Relaxed structures from a DFT study of the 180° domain wall on (11-20) in wurtzite Ga0.750Sc0.250N

They can include metastable forms and reference structures, such as a clean host or a free molecule. Learned potentials proposed many of the starting structures, and made any amorphous part.

The alloy with the wall at one place (90 Ga, 120 N and 30 Sc atoms), relaxed in r2SCAN+rVV10:
240
Lattice="10.4161 0 0 0 11.3052 0 0.0276 2.8009 24.5899" pbc="T T T"
N 2.85 3.145 0.848
N 0.24 4.96 0.826
Ga 10.122 8.707 0.816
N 0.277 10.537 0.764
N 7.986 3.083 0.861
Ga 10.021 3.143 0.898
Sc 4.963 3.17 0.864
Ga 7.476 4.942 0.87
Ga 2.228 4.979 0.911
N 5.499 5.144 0.87
N 8.141 8.728 0.934
N 2.898 8.778 0.868
Ga 4.88 8.774 0.913
Ga 2.278 10.591 0.856
Sc 7.59 10.67 0.854
N 5.477 10.591 0.959
N 2.799 0.325 2.434
N 0.308 7.717 2.362
Ga 2.259 7.79 2.416
N 8.177 0.403 2.517
Sc 10.223 0.362 2.466
Ga 2.259 2.233 2.454
Ga 7.456 2.177 2.526
N 0.32 2.36 2.507
N 8.162 5.769 2.475
N 2.856 5.917 2.512
Ga 4.815 5.945 2.454
Ga 10.091 5.866 2.453
Sc 7.467 7.722 2.544
N 5.378 7.805 2.503
Ga 4.805 11.561 2.488
N 5.502 2.06 2.556
N 5.542 4.875 3.919
N 2.787 8.804 4.037
N 2.892 3.108 4.088
Ga 4.857 3.063 4.076
N 8.116 3.092 4.134
Ga 10.072 3.151 4.148
Ga 7.488 4.918 4.077
N 0.27 5.016 4.142
Ga 2.23 4.951 4.119
Sc 10.189 8.724 4.145
Ga 4.781 8.791 4.068
N 5.371 10.639 4.095
Ga 2.269 10.704 4.099
N 8.133 8.722 4.22
N 0.312 10.72 4.227
Sc 7.476 10.675 4.151
Sc 4.95 5.829 5.646
N 5.48 7.822 5.616
Ga 2.26 2.203 5.716
N 5.493 2.195 5.7
Ga 7.46 2.206 5.748
N 8.044 5.904 5.727
N 2.904 11.669 5.661
Ga 4.849 11.65 5.673
N 0.302 2.204 5.756
N 2.875 5.766 5.757
Ga 10.036 5.897 5.782
Sc 2.31 7.745 5.801
Ga 7.467 7.794 5.758
Ga 10.065 11.65 5.796
N 8.126 11.691 5.822
N 0.239 7.733 5.897
Ga 4.856 3.093 7.319
N 8.127 3.135 7.316
Ga 7.488 10.707 7.348
N 5.526 10.757 7.252
N 2.878 3.078 7.386
Ga 10.069 3.104 7.37
Ga 2.22 4.936 7.396
N 5.556 4.899 7.358
N 0.253 4.961 7.396
Ga 7.491 4.959 7.364
Ga 10.008 8.745 7.426
Sc 5.005 8.785 7.376
N 8.01 8.767 7.401
N 0.17 10.629 7.393
Sc 2.249 10.67 7.387
N 2.932 8.726 7.499
N 5.555 2.246 8.893
Ga 7.493 2.226 8.908
N 8.069 11.66 8.938
N 0.254 2.156 8.986
Ga 2.208 2.184 9.024
N 2.791 5.901 9.025
Sc 4.895 5.923 9.023
N 8.091 5.928 8.962
Ga 10.064 5.928 8.999
N 0.268 7.801 9.021
Ga 7.493 7.78 9.036
Sc 4.913 11.621 9.016
Ga 10.037 11.597 8.991
Ga 2.234 7.789 9.056
N 5.558 7.872 9.139
N 2.836 11.653 9.106
N 8.133 3.176 10.479
Sc 4.851 3.09 10.626
Ga 10.077 3.124 10.585
N 0.223 4.998 10.633
Ga 7.513 5.004 10.602
N 8.174 8.586 10.636
Ga 10.098 8.703 10.645
N 0.252 10.61 10.587
Sc 7.52 10.555 10.613
N 2.747 3.124 10.651
Ga 2.177 4.997 10.652
N 5.577 4.992 10.701
N 2.858 8.745 10.672
Ga 4.836 8.783 10.693
Ga 2.234 10.634 10.651
N 5.448 10.607 10.742
N 5.522 2.017 12.24
Sc 7.58 2.174 12.214
Ga 7.478 7.76 12.243
N 8.193 11.555 12.231
Ga 10.106 11.554 12.205
N 0.203 2.167 12.267
Ga 2.193 2.156 12.272
N 2.8 5.932 12.267
N 8.08 5.884 12.28
Ga 10.049 5.918 12.266
Sc 4.887 6 12.346
N 0.294 7.76 12.251
Ga 2.235 7.804 12.29
N 5.537 7.957 12.298
Ga 4.811 11.536 12.321
N 2.826 11.583 12.272
N 2.851 3.104 13.834
Ga 2.245 4.933 13.848
N 8.133 8.647 13.8
Ga 10.1 8.693 13.824
N 0.214 10.536 13.759
Ga 2.207 10.614 13.838
Sc 4.976 3.065 13.928
Ga 10.041 3.177 13.885
N 0.25 4.991 13.864
Ga 7.487 4.975 13.921
N 2.865 8.781 13.873
Ga 4.864 8.827 13.875
Sc 7.561 10.601 13.9
N 8.021 3.143 13.979
N 5.515 5.008 13.99
N 5.447 10.663 13.95
Ga 2.947 7.725 15.548
N 4.961 7.74 15.489
Sc 0.165 11.609 15.547
N 2.258 11.667 15.476
Ga 2.917 2.158 15.554
N 10.121 2.297 15.608
Ga 0.371 5.939 15.599
N 2.354 5.902 15.559
Sc 8.179 7.766 15.642
N 10.269 7.799 15.587
Ga 5.597 11.617 15.65
N 4.937 2.104 15.743
Ga 8.157 2.223 15.695
N 7.567 5.838 15.66
Ga 5.583 5.931 15.657
N 7.68 11.641 15.709
N 2.297 3.187 17.065
Ga 5.587 3.15 17.238
Ga 0.369 3.177 17.171
Ga 2.977 5.001 17.167
N 4.934 4.988 17.217
Ga 8.203 4.973 17.244
N 10.156 5.023 17.207
N 2.367 8.581 17.192
Ga 0.405 8.671 17.244
Sc 5.515 8.719 17.213
Sc 2.84 10.613 17.154
N 4.901 10.665 17.152
N 7.55 3.147 17.27
Ga 8.249 10.646 17.301
N 10.249 10.551 17.326
N 7.601 8.816 17.356
Ga 8.229 2.2 18.837
N 10.228 2.162 18.811
Sc 2.885 2.26 18.84
Ga 0.386 5.887 18.839
N 7.544 5.917 18.838
Ga 2.951 7.709 18.839
Sc 5.526 11.67 18.841
N 7.615 11.676 18.798
N 4.943 2.338 18.853
N 2.345 5.842 18.863
Ga 5.573 5.861 18.853
N 4.882 7.654 18.855
Ga 8.225 7.768 18.895
N 10.197 7.759 18.875
Ga 0.418 11.576 18.893
N 2.381 11.571 18.934
N 7.571 3.114 20.442
N 10.11 4.913 20.369
Ga 8.172 4.963 20.43
N 2.377 8.758 20.399
Ga 0.351 3.093 20.47
Ga 5.602 3.132 20.468
Ga 2.997 4.966 20.521
N 4.977 4.991 20.505
N 7.631 8.634 20.524
Sc 5.55 8.661 20.521
Ga 0.413 8.768 20.456
Ga 2.979 10.626 20.514
N 4.942 10.629 20.544
Sc 8.206 10.637 20.465
N 10.281 10.649 20.501
N 2.286 3.157 20.598
N 4.887 13.398 21.949
Sc 0.268 5.848 22.14
N 2.328 5.818 22.14
Ga 5.642 5.919 22.114
N 7.641 5.887 22.101
Ga 8.251 7.755 22.133
N 10.238 7.881 22.119
Ga 0.415 11.58 22.125
Ga 5.565 11.602 22.098
N 7.504 11.701 22.077
Ga 2.956 13.437 22.09
N 10.164 13.449 22.091
Ga 8.181 13.51 22.069
Sc 2.906 7.793 22.187
N 2.37 11.566 22.151
N 4.97 7.737 22.251
N 7.498 3.126 23.609
N 4.955 5.015 23.646
Sc 5.392 3.05 23.695
Ga 0.4 3.051 23.701
Ga 8.143 4.907 23.729
Ga 2.975 4.953 23.732
N 7.595 8.61 23.722
Ga 0.37 8.809 23.747
Ga 5.599 8.782 23.737
Sc 8.1 10.598 23.722
N 10.198 10.624 23.68
N 5.032 10.652 23.739
N 2.449 3.072 23.753
Ga 2.997 10.638 23.753
N 10.13 4.845 23.87
N 2.35 8.844 23.869
